Relaxed surfaces of YAc2V2N6 (I4/mmm)

Miller indices refer to the conventional cell with roughly a = 3.9 Å, c = 20.0 Å. A slab's termination, or an adsorbate's site, needn't be the most stable one. Unless it was free, the lattice is the bulk crystal's, which may come from another functional.

A (001) slab (4 Ac, 12 N, 4 V and 2 Y atoms), relaxed in r2SCAN:
22
Lattice="3.9063 0 0 0 3.9063 0 0 0 33.1954" pbc="T T F"
N 0 0 7.926
Ac 1.953 1.953 8.139
V 0 0 9.705
N 1.953 0 10.02
N 0 1.953 10.02
Y 1.953 1.953 11.628
N 1.953 0 13.162
N 0 1.953 13.162
V 0 0 13.489
Ac 1.953 1.953 15.11
N 0 0 15.316
N 1.953 1.953 17.879
Ac 0 0 18.085
V 1.953 1.953 19.707
N 1.953 0 20.034
N 0 1.953 20.034
Y 0 0 21.567
N 1.953 0 23.175
N 0 1.953 23.175
V 1.953 1.953 23.49
Ac 0 0 25.056
N 1.953 1.953 25.27
